Relaxed structures from a DFT study of Mo(OH)Cl4 adsorbed on Mo(321)

They can include metastable forms and reference structures, such as a clean host or a free molecule. Learned potentials proposed many of the starting structures, and made any amorphous part.

A slab (Cl4HMo67O), relaxed in rev-vdW-DF2 with the first 30 atoms held:
73
Lattice="9.9571 0 0 -1.9914 11.1768 0 0 0 25" pbc="T T F"
Mo 0 0 6
Mo 7.966 1.863 6
Mo 5.974 3.726 6
Mo 3.983 5.588 6
Mo 1.991 7.451 6
Mo 0 9.314 6
Mo 2.987 0.532 6.841
Mo 0.996 2.395 6.841
Mo 8.961 4.258 6.841
Mo 6.97 6.121 6.841
Mo 4.978 7.983 6.841
Mo 2.987 9.846 6.841
Mo 5.974 1.065 7.683
Mo 3.983 2.927 7.683
Mo 1.991 4.79 7.683
Mo 0 6.653 7.683
Mo 7.966 8.516 7.683
Mo 5.974 10.379 7.683
Mo 8.961 1.597 8.525
Mo 6.97 3.46 8.525
Mo 4.978 5.322 8.525
Mo 2.987 7.185 8.525
Mo 0.996 9.048 8.525
Mo -0.996 10.911 8.525
Mo 3.983 0.266 9.366
Mo 1.991 2.129 9.366
Mo 0 3.992 9.366
Mo 7.966 5.854 9.366
Mo 5.974 7.717 9.366
Mo 3.983 9.58 9.366
Mo 6.995 0.793 10.217
Mo 5.001 2.654 10.218
Mo 3.002 4.519 10.223
Mo 1.008 6.383 10.185
Mo -0.985 8.258 10.226
Mo 6.988 10.114 10.213
Mo 0.039 10.644 11.037
Mo 0.048 1.311 11.062
Mo 8.003 3.181 11.071
Mo 6.003 5.028 11.088
Mo 4.01 6.907 11.065
Mo 2.028 8.762 11.07
Mo 3.014 1.861 11.925
Mo 1.008 3.74 11.889
Mo -0.997 5.598 11.865
Mo 7.011 7.43 11.893
Mo 5.019 9.294 11.92
Mo 3.032 11.151 11.902
Mo 1.965 6.117 12.721
Mo 0.02 8.011 12.715
Mo 8.029 0.541 12.756
Mo 6.003 2.343 12.786
Mo 3.998 4.195 12.793
Mo 7.988 9.842 12.777
Mo 0.998 1.098 13.459
Mo 8.981 2.97 13.452
Mo 6.997 4.737 13.511
Mo 0.981 10.438 13.493
Mo 4.93 6.625 13.565
Mo 2.976 8.462 13.592
Mo 7.979 7.148 14.209
Mo 5.961 9.146 14.235
Mo 3.994 10.841 14.244
Mo 3.98 1.589 14.289
Mo -0.018 5.407 14.287
Mo 1.986 3.506 14.439
Mo 2.997 5.954 14.984
Cl 6.355 5.884 15.692
Cl 2.188 9.745 15.684
O 0.656 4.294 15.929
Cl 3.293 2.579 16.376
H 1.034 4.765 16.703
Cl 2.804 6.485 17.241

A slab (Cl4HMo67O), relaxed in rev-vdW-DF2 with the first 30 atoms held:
73
Lattice="9.9571 0 0 -1.9914 11.1768 0 0 0 25" pbc="T T F"
Mo 0 0 6
Mo 7.966 1.863 6
Mo 5.974 3.726 6
Mo 3.983 5.588 6
Mo 1.991 7.451 6
Mo 0 9.314 6
Mo 2.987 0.532 6.841
Mo 0.996 2.395 6.841
Mo 8.961 4.258 6.841
Mo 6.97 6.121 6.841
Mo 4.978 7.983 6.841
Mo 2.987 9.846 6.841
Mo 5.974 1.065 7.683
Mo 3.983 2.927 7.683
Mo 1.991 4.79 7.683
Mo 0 6.653 7.683
Mo 7.966 8.516 7.683
Mo 5.974 10.379 7.683
Mo 8.961 1.597 8.525
Mo 6.97 3.46 8.525
Mo 4.978 5.322 8.525
Mo 2.987 7.185 8.525
Mo 0.996 9.048 8.525
Mo -0.996 10.911 8.525
Mo 3.983 0.266 9.366
Mo 1.991 2.129 9.366
Mo 0 3.992 9.366
Mo 7.966 5.854 9.366
Mo 5.974 7.717 9.366
Mo 3.983 9.58 9.366
Mo 6.986 0.799 10.205
Mo 5.004 2.663 10.214
Mo 3.011 4.522 10.209
Mo 1.017 6.382 10.204
Mo -0.983 8.246 10.211
Mo 6.981 10.114 10.23
Mo 2.025 8.773 11.049
Mo 0.028 1.309 11.095
Mo 8.008 3.169 11.065
Mo 6.03 5.032 11.054
Mo 4.024 6.901 11.058
Mo 0.019 10.645 11.083
Mo 4.994 0.004 11.844
Mo 3.03 1.851 11.909
Mo 1.04 3.687 11.921
Mo -0.955 5.568 11.887
Mo 6.981 7.437 11.93
Mo 4.983 9.316 11.88
Mo 2.003 6.12 12.734
Mo 7.97 0.483 12.787
Mo 6.001 2.366 12.769
Mo 4.023 4.28 12.761
Mo 0.008 7.979 12.756
Mo 7.971 9.799 12.764
Mo 6.973 4.803 13.49
Mo 4.931 6.658 13.462
Mo 2.992 8.55 13.451
Mo 1.005 10.362 13.46
Mo 0.879 1.061 13.649
Mo 8.931 3.043 13.569
Mo 4.008 1.604 14.196
Mo 2.053 3.552 14.196
Mo 0.003 5.348 14.238
Mo 8 7.116 14.267
Mo 3.987 10.926 14.276
Mo 5.935 9.028 14.371
O 9.452 1.82 15.271
Mo 7.391 10.893 15.463
Cl -0.036 10.966 15.624
H -0.219 2.186 16.141
Cl 7.526 8.461 16.274
Cl 5.006 10.542 16.418
Cl 9.755 0.345 17.77

A slab (Cl4HMo67O), relaxed in rev-vdW-DF2 with the first 30 atoms held:
73
Lattice="9.9571 0 0 -1.9914 11.1768 0 0 0 25" pbc="T T F"
Mo 0 0 6
Mo 7.966 1.863 6
Mo 5.974 3.726 6
Mo 3.983 5.588 6
Mo 1.991 7.451 6
Mo 0 9.314 6
Mo 2.987 0.532 6.841
Mo 0.996 2.395 6.841
Mo 8.961 4.258 6.841
Mo 6.97 6.121 6.841
Mo 4.978 7.983 6.841
Mo 2.987 9.846 6.841
Mo 5.974 1.065 7.683
Mo 3.983 2.927 7.683
Mo 1.991 4.79 7.683
Mo 0 6.653 7.683
Mo 7.966 8.516 7.683
Mo 5.974 10.379 7.683
Mo 8.961 1.597 8.525
Mo 6.97 3.46 8.525
Mo 4.978 5.322 8.525
Mo 2.987 7.185 8.525
Mo 0.996 9.048 8.525
Mo -0.996 10.911 8.525
Mo 3.983 0.266 9.366
Mo 1.991 2.129 9.366
Mo 0 3.992 9.366
Mo 7.966 5.854 9.366
Mo 5.974 7.717 9.366
Mo 3.983 9.58 9.366
Mo 6.983 0.796 10.207
Mo 4.999 2.664 10.214
Mo 3.011 4.524 10.214
Mo 1.019 6.383 10.206
Mo -0.982 8.25 10.209
Mo 6.979 10.113 10.224
Mo 7.997 3.169 11.03
Mo 0.037 1.306 11.084
Mo 6.029 5.033 11.056
Mo 4.021 6.908 11.065
Mo 2.026 8.776 11.061
Mo 0.025 10.65 11.108
Mo 4.995 0 11.85
Mo 3.042 1.849 11.908
Mo 1.041 3.686 11.905
Mo -0.953 5.561 11.883
Mo 6.976 7.442 11.918
Mo 4.981 9.325 11.891
Mo 0.012 7.974 12.749
Mo 7.979 0.5 12.786
Mo 6.008 2.364 12.762
Mo 4.013 4.283 12.762
Mo 1.999 6.116 12.75
Mo 7.954 9.812 12.759
Mo 8.935 2.998 13.496
Mo 6.967 4.812 13.477
Mo 4.936 6.656 13.46
Mo 2.981 8.575 13.47
Mo 0.984 10.352 13.517
Mo 0.961 1.053 13.663
Mo 4.062 1.611 14.185
Mo 1.998 3.498 14.189
Mo -0.008 5.373 14.24
Mo 8.006 7.11 14.242
Mo 4.001 10.941 14.314
Mo 5.939 9.053 14.364
O -0.315 10.857 15.216
Mo 7.508 10.861 15.465
Cl -0.359 2.167 15.75
H 0.018 11.174 16.091
Cl 7.556 8.407 16.232
Cl 5.156 10.598 16.438
Cl -1.64 11.074 17.747
